Relaxed crystal structures

Sr3Ag2Hg2P4 (P-3m1), relaxed in r2SCAN+rVV10:
{"group": "P-3m1", "cell": {"a": 4.379, "c": 15.453}, "sites": [["Sr", "1a", 0, 0, 0], ["Sr", "2c", 0, 0, 0.2681], ["Ag", "2d", "1/3", "2/3", 0.8647], ["Hg", "2d", "1/3", "2/3", 0.4269], ["P", "2d", "1/3", "2/3", 0.1332], ["P", "2d", "1/3", "2/3", 0.6144]]}

K2AgHgAsSe (P-3m1), relaxed in r2SCAN+rVV10:
{"group": "P-3m1", "cell": {"a": 4.531, "c": 18.678}, "sites": [["K", "1a", 0, 0, 0], ["K", "1b", 0, 0, 0.5], ["K", "2c", 0, 0, 0.2395], ["Ag", "2d", "1/3", "2/3", 0.8803], ["Hg", "2d", "1/3", "2/3", 0.37], ["Se", "2d", "1/3", "2/3", 0.1194], ["As", "2d", "1/3", "2/3", 0.6306]]}

AgHg2InTe4 (P-42m), relaxed in r2SCAN+rVV10:
{"group": "P-42m", "cell": {"a": 6.496, "c": 6.459}, "sites": [["In", "1a", 0, 0, 0], ["Ag", "1d", 0.5, 0.5, 0], ["Hg", "2f", 0.5, 0, 0.5], ["Te", "4n", 0.2539, 0.2539, 0.2441]]}

AgHg2InTe4 (P-42m), relaxed in HSEsol:
{"group": "P-42m", "cell": {"a": 6.451, "c": 6.411}, "sites": [["In", "1a", 0, 0, 0], ["Ag", "1d", 0.5, 0.5, 0], ["Hg", "2f", 0.5, 0, 0.5], ["Te", "4n", 0.2534, 0.2534, 0.245]]}

AgHg2InTe4 (Pmn21), relaxed in r2SCAN+rVV10:
{"group": "Pmn2_1", "cell": {"a": 9.162, "b": 7.909, "c": 7.53}, "sites": [["Hg", "4b", 0.2481, 0.3325, 0], ["In", "2a", 0, 0.8278, -0.0037], ["Ag", "2a", 0, 0.1593, 0.4985], ["Te", "4b", 0.2451, 0.3299, 0.3759], ["Te", "2a", 0, 0.8324, 0.3693], ["Te", "2a", 0, 0.1608, 0.8668]]}

AgHg2InTe4 (I-42m), relaxed in r2SCAN+rVV10:
{"group": "I-42m", "cell": {"a": 6.5, "c": 25.806}, "sites": [["In", "4e", 0, 0, 0.1236], ["Ag", "4e", 0, 0, 0.3731], ["Hg", "4c", 0, 0.5, 0], ["Hg", "4d", 0, 0.5, 0.25], ["Te", "8i", 0.2502, 0.2502, 0.1862], ["Te", "8i", 0.256, 0.256, 0.936]]}
